Relaxed structures from a DFT study of interstitial K at the 90° Shockley partial in Si (Fd-3m)

They can include metastable forms and reference structures, such as a clean host or a free molecule. Learned potentials proposed many of the starting structures, and made any amorphous part.

The defect in the dipole's cell (KSi576, net moment 1 μB), relaxed in r2SCAN:
577
Lattice="18.8602 -18.9094 0.0129 21.0645 18.9094 -0.0214 0 0 15.3992" pbc="T T T"
Si 19.645 -16.15 0.014
Si 21.832 -15.348 0.017
Si 21.74 -12.991 0.013
Si 17.298 -12.2 0.01
Si 23.925 -12.162 0.014
Si 17.262 -9.836 0.009
Si 23.898 -9.821 0.012
Si 19.485 -9.055 0.012
Si 19.512 -6.697 0.015
Si 26.125 -6.7 0.009
Si 8.258 -5.882 0.004
Si 15.071 -5.89 0.005
Si 21.736 -5.912 0.016
Si 28.338 -5.932 0.032
Si 21.838 -3.558 0.02
Si 28.38 -3.589 0.039
Si 15.166 -3.526 0.007
Si 3.68 -2.758 0.016
Si 17.438 -2.755 0.011
Si 24.062 -2.763 0.016
Si 17.742 -0.407 0.025
Si 1.096 0.398 0.032
Si 19.984 0.394 0.014
Si 20.261 2.743 0.014
Si 7.342 2.79 0.001
Si 13.743 2.893 0.021
Si 22.512 3.534 0.014
Si 15.951 3.606 0.011
Si 16.014 5.941 0.011
Si 22.621 5.894 0.007
Si 18.226 6.707 0.008
Si 24.865 6.674 0.007
Si 24.893 9.042 0.001
Si 11.64 9.066 0
Si 18.248 9.053 0.008
Si 13.842 9.839 0.033
Si 20.456 9.845 -0.001
Si 27.126 9.832 0.006
Si 20.422 12.2 -0.005
Si 27.101 12.206 -0.003
Si 16.017 12.937 -0.012
Si 22.631 12.992 -0.007
Si 22.537 15.35 -0.011
Si 18.101 16.132 -0.016
Si 30.59 -2.831 0.116
Si 3.358 -0.398 0.081
Si 7.632 0.427 0.07
Si 13.814 12.178 0.069
Si 13.346 0.612 0.267
Si 31.176 -0.574 0.439
Si 29.404 0.783 0.956
Si 11.134 0.616 1.257
Si 33.376 -0.614 1.609
Si 11.718 -3.423 1.805
Si 30.369 2.804 1.843
Si 10.578 2.867 1.762
Si 16.325 -16.146 1.93
Si 18.526 -15.346 1.939
Si 18.423 -12.99 1.934
Si 25.026 -12.96 1.924
Si 13.909 -12.235 1.923
Si 20.63 -12.201 1.936
Si 13.899 -9.847 1.921
Si 20.594 -9.846 1.934
Si 27.186 -9.817 1.913
Si 16.136 -9.055 1.936
Si 29.403 -9.087 1.936
Si 9.431 -9.038 1.933
Si 22.802 -9.048 1.938
Si 16.166 -6.681 1.941
Si 22.827 -6.7 1.939
Si 9.434 -6.635 1.925
Si 18.411 -5.906 1.941
Si 25.042 -5.918 1.934
Si 11.686 -5.822 1.866
Si 25.132 -3.569 1.935
Si 4.833 -3.536 1.945
Si 18.512 -3.543 1.947
Si 33.744 -2.898 1.92
Si 20.761 -2.754 1.939
Si 14.054 -2.701 1.911
Si 27.665 -0.474 1.944
Si 21.055 -0.404 1.939
Si 23.333 0.371 1.892
Si 37.713 0.403 1.907
Si 23.626 2.723 1.925
Si 4.079 2.76 1.932
Si 16.965 2.756 1.941
Si 32.747 3.431 1.88
Si 19.193 3.543 1.939
Si 25.918 3.482 1.91
Si 6.23 3.608 1.905
Si 12.711 3.729 1.925
Si 32.738 5.836 1.895
Si 19.298 5.897 1.932
Si 25.997 5.861 1.919
Si 12.734 6.036 1.935
Si 28.257 6.634 1.933
Si 14.949 6.738 1.936
Si 21.523 6.692 1.929
Si 8.344 6.769 1.866
Si 28.267 9.031 1.93
Si 14.952 9.065 1.945
Si 21.556 9.052 1.926
Si 17.151 9.846 1.931
Si 23.781 9.842 1.923
Si 17.115 12.189 1.927
Si 23.755 12.207 1.921
Si 19.308 12.985 1.92
Si 25.978 13.008 1.922
Si 19.211 15.335 1.907
Si 21.396 16.14 1.911
Si 21.085 18.499 1.922
Si 29.391 -6.763 1.95
Si 31.573 -5.964 2.032
Si 27.353 -2.809 1.974
Si 7.057 -2.707 1.953
Si 14.528 -0.373 2.013
Si 4.488 0.414 1.999
Si 16.744 0.401 1.967
Si 31.544 -3.62 2.087
Si 6.798 -0.34 2.106
Si 11.234 -0.342 3.464
K 31.074 0.407 3.488
Si 34.282 0.323 3.68
Si 9.469 3.683 3.697
Si 15.061 -13.01 3.847
Si 26.086 -9.075 3.846
Si 12.776 -9.031 3.84
Si 12.79 -6.631 3.822
Si 10.657 -2.649 3.753
Si 24.356 -0.416 3.847
Si 36.588 -0.428 3.786
Si 26.61 0.348 3.838
Si 1.108 0.403 3.839
Si 33.976 2.705 3.8
Si 13.685 2.782 3.831
Si 22.525 3.531 3.845
Si 36.207 3.53 3.823
Si 22.632 5.896 3.847
Si 9.45 6.007 3.767
Si 31.615 6.635 3.836
Si 24.88 6.677 3.839
Si 24.911 9.054 3.842
Si 20.445 9.833 3.85
Si 27.149 9.86 3.845
Si 20.413 12.19 3.845
Si 27.146 12.252 3.841
Si 22.62 12.982 3.842
Si 22.519 15.338 3.836
Si 18.108 16.134 3.834
Si 19.649 -16.148 3.863
Si 21.834 -15.344 3.867
Si 21.734 -12.995 3.861
Si 17.287 -12.217 3.856
Si 23.926 -12.198 3.859
Si 10.548 -9.87 3.853
Si 17.259 -9.851 3.856
Si 23.886 -9.856 3.859
Si 19.484 -9.064 3.859
Si 19.516 -6.703 3.86
Si 26.083 -6.748 3.862
Si 28.297 -6.039 3.878
Si 15.051 -5.87 3.864
Si 21.741 -5.91 3.862
Si 8.321 -5.804 3.858
Si 28.29 -3.73 3.91
Si 21.841 -3.552 3.857
Si 34.812 -3.612 3.875
Si 15.122 -3.494 3.872
Si 8.31 -3.39 3.851
Si 3.655 -2.768 3.859
Si 24.069 -2.768 3.855
Si 17.414 -2.744 3.872
Si 3.339 -0.407 3.865
Si 17.715 -0.395 3.929
Si 13.43 0.425 3.904
Si 19.985 0.392 3.882
Si 20.271 2.743 3.859
Si 27.002 2.689 3.874
Si 7.297 2.891 3.856
Si 29.339 3.393 3.911
Si 15.901 3.554 3.861
Si 29.371 5.804 3.883
Si 15.992 5.906 3.862
Si 18.208 6.685 3.855
Si 11.642 6.772 3.856
Si 18.236 9.035 3.851
Si 11.635 9.092 3.864
Si 13.852 9.818 3.872
Si 13.835 12.142 3.9
Si 16.015 12.954 3.862
Si 30.427 -2.879 4.093
Si 7.711 0.602 4.121
Si 9.911 0.608 5.125
Si 10.446 2.852 5.629
Si 11.707 -3.436 5.738
Si 29.816 -1.201 5.709
Si 27.553 -0.663 5.733
Si 33.407 -0.456 5.742
Si 37.71 0.394 5.703
Si 8.355 6.742 5.718
Si 21.114 18.507 5.737
Si 16.298 -16.158 5.776
Si 18.507 -15.36 5.784
Si 18.41 -13.003 5.785
Si 25.022 -12.948 5.797
Si 13.939 -12.21 5.775
Si 20.618 -12.216 5.787
Si 20.577 -9.864 5.787
Si 13.912 -9.833 5.764
Si 27.189 -9.836 5.766
Si 9.428 -9.051 5.78
Si 16.147 -9.051 5.779
Si 22.783 -9.078 5.785
Si 29.395 -9.077 5.803
Si 29.39 -6.758 5.819
Si 16.176 -6.684 5.778
Si 22.792 -6.737 5.791
Si 9.432 -6.649 5.78
Si 24.998 -5.982 5.79
Si 18.42 -5.909 5.784
Si 11.678 -5.833 5.76
Si 25.011 -3.658 5.799
Si 4.819 -3.553 5.774
Si 18.525 -3.55 5.784
Si 27.201 -2.958 5.826
Si 20.775 -2.756 5.786
Si 33.694 -2.818 5.788
Si 7.027 -2.71 5.766
Si 14.013 -2.696 5.82
Si 21.064 -0.407 5.793
Si 4.327 0.407 5.813
Si 23.307 0.393 5.773
Si 16.953 2.748 5.788
Si 23.602 2.743 5.779
Si 4.082 2.77 5.778
Si 19.188 3.535 5.78
Si 25.878 3.516 5.776
Si 32.859 3.503 5.774
Si 6.238 3.627 5.799
Si 12.658 3.584 5.757
Si 12.703 5.929 5.766
Si 19.296 5.894 5.778
Si 25.975 5.884 5.774
Si 32.782 5.879 5.761
Si 28.233 6.649 5.782
Si 14.914 6.699 5.785
Si 21.525 6.682 5.772
Si 14.933 9.04 5.799
Si 21.556 9.043 5.771
Si 28.259 9.04 5.771
Si 17.143 9.813 5.776
Si 23.781 9.829 5.767
Si 17.119 12.154 5.771
Si 23.751 12.194 5.763
Si 19.305 12.981 5.768
Si 25.971 12.993 5.763
Si 19.217 15.337 5.762
Si 21.404 16.143 5.761
Si 31.611 -6.063 5.862
Si 31.589 -3.754 5.9
Si 6.532 -0.376 5.877
Si 16.584 0.406 5.851
Si 30.624 2.685 5.897
Si 14.261 -0.335 5.95
Si 31.279 0.424 6.455
Si 9.815 -0.374 7.309
Si 10.406 -2.682 7.595
Si 34.536 0.362 7.608
Si 9.465 3.674 7.589
Si 9.441 5.995 7.645
Si 19.645 -16.151 7.709
Si 21.832 -15.35 7.714
Si 15.071 -12.999 7.707
Si 21.738 -12.995 7.711
Si 17.292 -12.206 7.712
Si 23.923 -12.168 7.714
Si 10.546 -9.87 7.707
Si 17.258 -9.841 7.71
Si 23.893 -9.829 7.713
Si 12.782 -9.055 7.691
Si 19.482 -9.058 7.713
Si 26.1 -9.051 7.693
Si 12.811 -6.669 7.671
Si 19.508 -6.698 7.716
Si 26.114 -6.715 7.713
Si 28.331 -5.963 7.745
Si 8.257 -5.884 7.702
Si 15.066 -5.898 7.705
Si 21.733 -5.911 7.718
Si 21.824 -3.553 7.726
Si 34.81 -3.645 7.686
Si 8.183 -3.511 7.694
Si 15.163 -3.531 7.705
Si 3.681 -2.756 7.711
Si 17.437 -2.758 7.709
Si 24.051 -2.768 7.727
Si 17.738 -0.408 7.716
Si 24.369 -0.418 7.692
Si 36.746 -0.418 7.659
Si 26.651 0.331 7.663
Si 1.103 0.398 7.716
Si 19.979 0.393 7.701
Si 20.259 2.743 7.708
Si 26.992 2.686 7.683
Si 34.019 2.698 7.703
Si 7.341 2.788 7.7
Si 13.742 2.894 7.718
Si 29.303 3.429 7.744
Si 22.511 3.536 7.706
Si 36.228 3.545 7.696
Si 15.95 3.605 7.708
Si 29.353 5.828 7.707
Si 16.014 5.94 7.71
Si 22.618 5.896 7.703
Si 31.606 6.635 7.688
Si 11.646 6.735 7.688
Si 18.226 6.706 7.703
Si 24.864 6.671 7.703
Si 24.892 9.04 7.698
Si 11.641 9.056 7.7
Si 18.248 9.052 7.703
Si 13.851 9.808 7.738
Si 20.456 9.843 7.695
Si 27.128 9.823 7.699
Si 20.423 12.199 7.692
Si 27.102 12.201 7.691
Si 16.022 12.93 7.691
Si 22.631 12.991 7.688
Si 22.539 15.349 7.685
Si 18.107 16.126 7.685
Si 28.354 -3.628 7.76
Si 30.543 -2.763 7.763
Si 3.362 -0.397 7.771
Si 7.631 0.426 7.768
Si 13.832 12.136 7.779
Si 13.344 0.612 7.964
Si 31.243 -0.588 8.572
Si 11.133 0.616 8.956
Si 33.45 -0.609 9.431
Si 11.717 -3.424 9.504
Si 10.578 2.866 9.462
Si 16.337 -16.146 9.63
Si 18.535 -15.344 9.636
Si 18.428 -12.988 9.633
Si 25.025 -12.963 9.624
Si 13.897 -12.257 9.629
Si 20.633 -12.199 9.634
Si 13.89 -9.864 9.624
Si 20.596 -9.844 9.634
Si 27.185 -9.824 9.614
Si 16.129 -9.065 9.637
Si 29.405 -9.105 9.638
Si 9.428 -9.04 9.632
Si 22.803 -9.047 9.639
Si 16.16 -6.688 9.642
Si 22.826 -6.698 9.641
Si 9.433 -6.636 9.622
Si 18.405 -5.911 9.642
Si 25.041 -5.919 9.637
Si 11.684 -5.823 9.565
Si 25.123 -3.568 9.644
Si 4.832 -3.532 9.639
Si 18.503 -3.547 9.649
Si 33.746 -2.919 9.63
Si 20.75 -2.757 9.648
Si 14.053 -2.701 9.609
Si 21.015 -0.403 9.64
Si 27.584 -0.447 9.642
Si 23.275 0.388 9.612
Si 37.755 0.407 9.593
Si 23.606 2.736 9.63
Si 4.079 2.759 9.63
Si 16.963 2.756 9.638
Si 32.732 3.377 9.619
Si 19.189 3.543 9.634
Si 25.9 3.492 9.633
Si 6.229 3.605 9.604
Si 12.712 3.727 9.625
Si 32.721 5.796 9.611
Si 19.296 5.898 9.629
Si 25.982 5.868 9.624
Si 12.736 6.033 9.636
Si 28.244 6.633 9.646
Si 14.952 6.729 9.641
Si 21.521 6.692 9.627
Si 8.343 6.764 9.566
Si 28.262 9.033 9.626
Si 21.554 9.053 9.624
Si 17.155 9.838 9.63
Si 23.778 9.843 9.619
Si 17.124 12.18 9.626
Si 23.754 12.208 9.617
Si 19.314 12.981 9.62
Si 25.975 13.014 9.612
Si 19.218 15.331 9.609
Si 21.403 16.139 9.608
Si 21.112 18.5 9.61
Si 29.397 -6.787 9.653
Si 31.58 -5.988 9.713
Si 27.341 -2.804 9.683
Si 7.056 -2.706 9.651
Si 14.525 -0.373 9.709
Si 4.486 0.413 9.696
Si 16.742 0.401 9.663
Si 30.372 2.649 9.723
Si 14.957 9.054 9.654
Si 31.541 -3.653 9.752
Si 6.797 -0.34 9.804
Si 29.771 0.352 10.076
Si 11.235 -0.341 11.163
Si 34.391 0.365 11.372
Si 9.469 3.682 11.397
Si 15.075 -13.003 11.548
Si 26.088 -9.073 11.546
Si 12.775 -9.029 11.54
Si 12.789 -6.63 11.52
Si 8.309 -3.386 11.549
Si 10.657 -2.647 11.451
Si 36.654 -0.414 11.474
Si 1.116 0.404 11.54
Si 26.515 0.36 11.544
Si 34.009 2.715 11.512
Si 13.686 2.782 11.531
Si 36.228 3.542 11.522
Si 22.623 5.902 11.549
Si 9.451 6.006 11.468
Si 31.607 6.641 11.54
Si 24.869 6.686 11.544
Si 24.906 9.063 11.54
Si 27.139 9.883 11.532
Si 20.415 12.189 11.547
Si 27.14 12.267 11.531
Si 22.621 12.981 11.542
Si 22.52 15.338 11.536
Si 18.114 16.137 11.529
Si 19.655 -16.147 11.562
Si 21.838 -15.343 11.566
Si 21.737 -12.993 11.56
Si 17.296 -12.209 11.555
Si 23.928 -12.196 11.559
Si 10.546 -9.865 11.552
Si 23.889 -9.854 11.56
Si 17.264 -9.846 11.556
Si 19.488 -9.06 11.559
Si 19.517 -6.701 11.561
Si 26.087 -6.746 11.562
Si 28.301 -6.04 11.57
Si 15.049 -5.87 11.564
Si 21.74 -5.907 11.564
Si 8.32 -5.799 11.555
Si 28.318 -3.733 11.591
Si 21.839 -3.553 11.564
Si 34.825 -3.634 11.572
Si 15.119 -3.493 11.572
Si 3.656 -2.768 11.559
Si 24.065 -2.763 11.565
Si 17.409 -2.744 11.574
Si 3.344 -0.407 11.566
Si 17.703 -0.394 11.63
Si 24.29 -0.41 11.555
Si 13.431 0.425 11.604
Si 19.965 0.396 11.589
Si 20.26 2.746 11.559
Si 26.976 2.696 11.591
Si 7.296 2.891 11.556
Si 22.509 3.539 11.552
Si 15.902 3.551 11.564
Si 29.352 5.838 11.6
Si 15.993 5.903 11.567
Si 18.21 6.683 11.556
Si 11.644 6.768 11.558
Si 18.238 9.033 11.553
Si 11.639 9.086 11.568
Si 13.853 9.822 11.575
Si 20.446 9.832 11.552
Si 13.837 12.148 11.6
Si 16.025 12.939 11.56
Si 30.453 -2.863 11.711
Si 29.316 3.439 11.664
Si 7.707 0.601 11.822
Si 29.892 -0.62 12.245
Si 9.909 0.607 12.825
Si 27.701 -0.596 13.309
Si 33.503 -0.434 13.337
Si 10.446 2.851 13.33
Si 11.707 -3.432 13.437
Si 37.737 0.401 13.408
Si 8.357 6.747 13.418
Si 21.129 18.508 13.444
Si 16.314 -16.152 13.474
Si 18.519 -15.354 13.484
Si 18.419 -12.995 13.484
Si 25.024 -12.946 13.497
Si 13.949 -12.197 13.47
Si 20.626 -12.207 13.486
Si 20.587 -9.852 13.487
Si 13.918 -9.822 13.463
Si 27.194 -9.83 13.466
Si 22.795 -9.061 13.483
Si 29.399 -9.067 13.501
Si 9.427 -9.037 13.476
Si 16.152 -9.044 13.478
Si 16.178 -6.678 13.477
Si 22.813 -6.716 13.49
Si 29.397 -6.745 13.512
Si 9.432 -6.639 13.477
Si 31.603 -6.003 13.538
Si 18.421 -5.906 13.484
Si 25.023 -5.943 13.486
Si 11.679 -5.827 13.458
Si 4.818 -3.552 13.476
Si 25.078 -3.608 13.496
Si 18.525 -3.547 13.485
Si 27.285 -2.884 13.492
Si 20.773 -2.754 13.491
Si 33.711 -2.802 13.463
Si 7.027 -2.709 13.467
Si 14.013 -2.694 13.521
Si 21.047 -0.403 13.497
Si 4.323 0.407 13.519
Si 23.278 0.394 13.491
Si 16.953 2.747 13.491
Si 23.585 2.742 13.48
Si 4.082 2.771 13.48
Si 19.187 3.536 13.485
Si 25.854 3.525 13.491
Si 32.863 3.528 13.457
Si 6.238 3.629 13.5
Si 12.659 3.583 13.458
Si 12.703 5.928 13.469
Si 19.296 5.895 13.482
Si 25.97 5.896 13.475
Si 32.794 5.9 13.456
Si 14.913 6.703 13.489
Si 21.524 6.684 13.478
Si 28.208 6.723 13.465
Si 14.93 9.047 13.503
Si 21.556 9.044 13.474
Si 28.244 9.089 13.458
Si 17.144 9.81 13.479
Si 23.78 9.832 13.471
Si 17.121 12.149 13.475
Si 23.75 12.197 13.465
Si 19.305 12.982 13.47
Si 25.97 12.994 13.464
Si 19.215 15.339 13.461
Si 21.405 16.142 13.463
Si 31.581 -3.683 13.576
Si 6.53 -0.375 13.581
Si 16.584 0.406 13.558
Si 30.644 2.692 13.551
Si 14.262 -0.334 13.653
Si 31.348 0.394 13.713
Si 9.815 -0.373 15.009
Si 10.406 -2.681 15.295
Si 26.76 0.321 15.321
Si 34.536 0.387 15.259
Si 29.282 3.555 15.328
Si 9.466 3.676 15.289
Si 9.442 5.999 15.345
Si 15.078 -12.99 15.401
Si 10.558 -9.841 15.402
Si 12.792 -9.036 15.388
Si 26.106 -9.039 15.39
Si 12.817 -6.655 15.37
Si 34.803 -3.639 15.373
Si 8.184 -3.51 15.395
Si 24.421 -0.432 15.351
Si 36.738 -0.41 15.351
Si 27.03 2.692 15.363
Si 34.027 2.723 15.379
Si 36.237 3.555 15.387
Si 29.359 5.929 15.351
Si 11.646 6.743 15.388
Si 31.62 6.679 15.373
